Relaxed structures: I4/mmm ZrH2(101) on P63/mmc BaNiO3(10-10)

8 cells of ZrH2(101) on 3 of BaNiO3(10-10), with [10-1] along [1-210]; the film is strained by +1.8% and −0.8% in the plane and −0.5% along its normal. The learned potential PET-MAD placed the film on the substrate, for up to three pairs of terminations. DFT then relaxed up to 6 Å on each side of the interface, with the rest of the substrate held and the rest of the film rigid, and the same atoms of each slab alone.

The interface (30 Ba, 64 H, 30 Ni, 90 O and 32 Zr atoms), relaxed in r2SCAN+rVV10:
246
Lattice="0 5.6156 0 -14.2906 0 0 0 0 48" pbc="T T F"
O -10.716 0.001 6.573
O -5.953 0.001 6.573
O -1.189 0.001 6.573
Ba -10.721 2.812 6.581
Ba -5.957 2.812 6.581
Ba -1.194 2.812 6.581
O -13.096 1.274 7.302
O -8.333 1.274 7.302
O -3.569 1.274 7.302
O -13.097 4.341 7.303
O -8.333 4.341 7.303
O -3.57 4.341 7.303
Ni -14.281 0.002 7.984
Ni -11.913 0.001 7.985
Ni -9.518 0.002 7.984
Ni -7.149 0.001 7.985
Ni -4.754 0.002 7.984
Ni -2.386 0.001 7.985
O -10.714 1.259 8.716
O -5.951 1.259 8.716
O -1.187 1.259 8.716
O -10.715 4.358 8.715
O -5.951 4.358 8.715
O -1.188 4.358 8.715
O -13.095 0.002 9.452
O -8.332 0.002 9.452
O -3.568 0.002 9.452
Ba -13.103 2.808 9.692
Ba -8.339 2.808 9.692
Ba -3.576 2.808 9.692
Ba -10.718 0 11.289
Ba -5.954 0 11.289
Ba -1.191 0 11.289
O -10.718 2.808 11.468
O -5.954 2.808 11.468
O -1.191 2.808 11.468
O -13.1 1.559 12.189
O -8.336 1.559 12.189
O -3.573 1.559 12.189
O -13.1 4.057 12.189
O -8.336 4.057 12.189
O -3.573 4.057 12.189
Ni -11.909 2.808 12.91
Ni -9.527 2.808 12.91
Ni -7.145 2.808 12.91
Ni -4.763 2.808 12.91
Ni -2.382 2.808 12.91
Ni 0 2.808 12.91
O -10.718 1.559 13.631
O -5.954 1.559 13.631
O -1.191 1.559 13.631
O -10.718 4.057 13.631
O -5.954 4.057 13.631
O -1.191 4.057 13.631
O -13.1 2.808 14.352
O -8.336 2.808 14.352
O -3.573 2.808 14.352
Ba -13.1 0 14.531
Ba -8.336 0 14.531
Ba -3.573 0 14.531
Ba -10.718 2.808 16.152
Ba -5.954 2.808 16.152
Ba -1.191 2.808 16.152
O -10.718 0 16.331
O -5.954 0 16.331
O -1.191 0 16.331
O -13.1 1.249 17.052
O -8.336 1.249 17.052
O -3.573 1.249 17.052
O -13.1 4.367 17.052
O -8.336 4.367 17.052
O -3.573 4.367 17.052
Ni -11.909 0 17.773
Ni -9.527 0 17.773
Ni -7.145 0 17.773
Ni -4.763 0 17.773
Ni -2.382 0 17.773
Ni 0 0 17.773
O -10.718 1.249 18.494
O -5.954 1.249 18.494
O -1.191 1.249 18.494
O -10.718 4.367 18.494
O -5.954 4.367 18.494
O -1.191 4.367 18.494
O -13.1 0 19.215
O -8.336 0 19.215
O -3.573 0 19.215
Ba -13.1 2.808 19.394
Ba -8.336 2.808 19.394
Ba -3.573 2.808 19.394
Ba -10.718 0 21.015
Ba -5.954 0 21.015
Ba -1.191 0 21.015
O -10.718 2.808 21.194
O -5.954 2.808 21.194
O -1.191 2.808 21.194
O -13.1 1.559 21.915
O -8.336 1.559 21.915
O -3.573 1.559 21.915
O -13.1 4.057 21.915
O -8.336 4.057 21.915
O -3.573 4.057 21.915
Ni -11.909 2.808 22.636
Ni -9.527 2.808 22.636
Ni -7.145 2.808 22.636
Ni -4.763 2.808 22.636
Ni -2.382 2.808 22.636
Ni 0 2.808 22.636
O -10.718 1.559 23.357
O -5.954 1.559 23.357
O -1.191 1.559 23.357
O -10.718 4.057 23.357
O -5.954 4.057 23.357
O -1.191 4.057 23.357
O -13.1 2.808 24.078
O -8.336 2.808 24.078
O -3.573 2.808 24.078
Ba -8.374 0.013 24.238
Ba -13.17 0.001 24.347
Ba -3.555 5.605 24.315
Ba -10.838 2.782 25.816
Ba -5.884 2.794 25.784
Ba -1.171 2.78 25.813
O -1.269 5.575 25.909
O -5.969 5.537 26.059
O -10.834 5.584 26.14
O -8.418 1.489 26.685
O -8.405 4.445 26.684
O -3.676 1.2 26.896
O -13.198 1.329 26.86
O -13.069 4.365 26.943
O -3.665 4.35 26.923
Ni -7.291 0.136 27.285
Ni -9.509 0.028 27.481
Ni -2.411 5.588 27.483
Ni -0.006 5.612 27.526
Ni -11.92 5.592 27.638
Ni -4.778 5.573 27.682
O -1.252 1.234 28.231
O -1.23 4.338 28.233
O -6.036 1.234 28.518
O -10.621 1.104 28.633
Ba -8.207 2.943 28.702
Ba -13.498 2.75 28.941
Ba -3.299 2.777 28.948
O -5.693 4.341 28.919
Zr -6.175 0.153 30.206
Zr -10.264 0.213 30.381
O -8.268 0.957 30.565
O -4.377 0.997 30.879
O -12.011 1.347 30.913
O -9.846 3.737 30.915
H -7.24 4.046 31.036
H -12.123 4.543 31.197
H -0.121 1.718 31.27
H -4.286 4.272 31.365
H -0.97 4.781 31.484
H -6.376 1.964 31.582
H -2.564 2.038 31.719
H -9.938 1.522 32.08
Zr -8.208 2.548 32.116
Zr -2.95 0.02 32.21
Zr -13.397 0.213 32.184
Zr -11.378 2.895 32.172
Zr -4.613 2.542 32.349
Zr -1.01 2.971 32.499
H -13.363 3.755 32.86
H -7.996 0.803 33.009
H -1.034 0.912 32.981
H -6.347 3.443 33.006
H -2.864 3.701 33.019
H -4.637 0.632 33.117
H -11.764 0.939 33.082
H -9.729 3.547 33.131
H -8.099 2.623 34.271
H -11.597 2.702 34.294
H -9.87 5.445 34.349
H -13.434 5.511 34.261
H -2.77 5.469 34.298
H -4.549 2.607 34.374
H -6.325 5.399 34.378
H -0.957 2.666 34.452
Zr -11.643 0.721 34.989
Zr -8.083 0.678 34.965
Zr -4.559 0.655 35.041
Zr -0.955 0.676 35.024
Zr -13.414 3.548 34.998
Zr -9.833 3.533 35.046
Zr -6.351 3.486 35.012
Zr -2.775 3.535 35.076
H -9.86 1.535 35.716
H -6.324 1.515 35.722
H -2.744 1.538 35.728
H -13.452 1.563 35.715
H -8.079 4.35 35.715
H -4.562 4.324 35.722
H -0.935 4.345 35.74
H -11.643 4.374 35.715
H -11.664 0.479 37.112
H -8.091 0.479 37.112
H -4.519 0.479 37.112
H -0.946 0.479 37.112
H -13.45 3.287 37.112
H -9.878 3.287 37.112
H -6.305 3.287 37.112
H -2.732 3.287 37.112
Zr -13.45 1.329 37.78
Zr -9.877 1.329 37.78
Zr -6.304 1.329 37.78
Zr -2.732 1.329 37.78
Zr -11.663 4.136 37.78
Zr -8.091 4.136 37.78
Zr -4.518 4.136 37.78
Zr -0.946 4.136 37.78
H -11.662 2.167 38.529
H -8.089 2.167 38.529
H -4.516 2.167 38.529
H -0.944 2.167 38.529
H -13.448 4.975 38.529
H -9.876 4.975 38.529
H -6.303 4.975 38.529
H -2.73 4.975 38.529
H -13.443 1.08 39.909
H -9.871 1.08 39.909
H -6.298 1.08 39.909
H -2.725 1.08 39.909
H -11.657 3.888 39.909
H -8.084 3.888 39.909
H -4.512 3.888 39.909
H -0.939 3.888 39.909
Zr -11.655 1.913 40.552
Zr -8.082 1.913 40.552
Zr -4.509 1.913 40.552
Zr -0.937 1.913 40.552
Zr -13.441 4.72 40.552
Zr -9.868 4.72 40.552
Zr -6.296 4.72 40.552
Zr -2.723 4.72 40.552
H -11.652 0.001 41.412
H -8.079 0.001 41.412
H -4.507 0.001 41.412
H -0.934 0.001 41.412
H -13.438 2.809 41.412
H -9.866 2.809 41.412
H -6.293 2.809 41.412
H -2.72 2.809 41.412

The strained slab of I4/mmm ZrH2(101) alone (64 H and 32 Zr atoms), relaxed in r2SCAN+rVV10:
96
Lattice="0 5.6156 0 -14.2906 0 0 0 0 23.04" pbc="T T F"
H -13.521 2.075 6.568
H -9.948 2.074 6.568
H -6.376 2.074 6.568
H -2.803 2.074 6.568
H -11.735 4.882 6.568
H -8.162 4.882 6.568
H -4.589 4.882 6.568
H -1.017 4.882 6.568
Zr -13.521 0.165 7.423
Zr -9.948 0.165 7.423
Zr -6.376 0.165 7.423
Zr -2.803 0.165 7.423
Zr -11.735 2.973 7.423
Zr -8.162 2.973 7.423
Zr -4.589 2.972 7.423
Zr -1.017 2.973 7.423
H -11.735 0.995 8.03
H -8.162 0.995 8.03
H -4.589 0.995 8.03
H -1.017 0.995 8.03
H -13.521 3.803 8.03
H -9.948 3.803 8.03
H -6.375 3.802 8.03
H -2.803 3.802 8.03
H -11.733 2.693 9.425
H -8.161 2.693 9.425
H -4.588 2.693 9.425
H -1.015 2.693 9.425
H -13.52 5.501 9.425
H -9.947 5.501 9.425
H -6.374 5.501 9.425
H -2.802 5.501 9.425
Zr -11.733 0.705 10.145
Zr -8.16 0.706 10.145
Zr -4.588 0.706 10.145
Zr -1.015 0.706 10.145
Zr -13.519 3.513 10.145
Zr -9.947 3.513 10.145
Zr -6.374 3.513 10.145
Zr -2.801 3.513 10.145
H -13.519 1.542 10.82
H -9.947 1.542 10.82
H -6.374 1.542 10.82
H -2.801 1.542 10.82
H -11.733 4.35 10.82
H -8.16 4.35 10.82
H -4.587 4.35 10.82
H -1.015 4.35 10.82
H -11.73 0.402 12.196
H -8.157 0.402 12.196
H -4.585 0.402 12.196
H -1.012 0.402 12.196
H -13.516 3.21 12.196
H -9.944 3.21 12.196
H -6.371 3.21 12.196
H -2.798 3.21 12.196
Zr -13.516 1.252 12.864
Zr -9.943 1.252 12.864
Zr -6.37 1.252 12.864
Zr -2.798 1.252 12.864
Zr -11.729 4.06 12.864
Zr -8.157 4.06 12.864
Zr -4.584 4.06 12.864
Zr -1.011 4.06 12.864
H -11.728 2.09 13.614
H -8.155 2.09 13.614
H -4.582 2.09 13.614
H -1.01 2.09 13.614
H -13.514 4.898 13.614
H -9.941 4.898 13.614
H -6.369 4.898 13.614
H -2.796 4.898 13.614
H -13.509 1.004 14.993
H -9.937 1.004 14.993
H -6.364 1.004 14.993
H -2.791 1.004 14.993
H -11.723 3.812 14.993
H -8.15 3.812 14.993
H -4.578 3.812 14.993
H -1.005 3.812 14.993
Zr -11.72 1.836 15.636
Zr -8.148 1.836 15.636
Zr -4.575 1.836 15.636
Zr -1.002 1.836 15.636
Zr -13.507 4.644 15.636
Zr -9.934 4.644 15.636
Zr -6.361 4.644 15.636
Zr -2.789 4.644 15.636
H -13.504 2.732 16.497
H -9.932 2.732 16.497
H -6.359 2.732 16.497
H -2.786 2.732 16.497
H -11.718 5.54 16.497
H -8.145 5.54 16.497
H -4.573 5.54 16.497
H -1 5.54 16.497
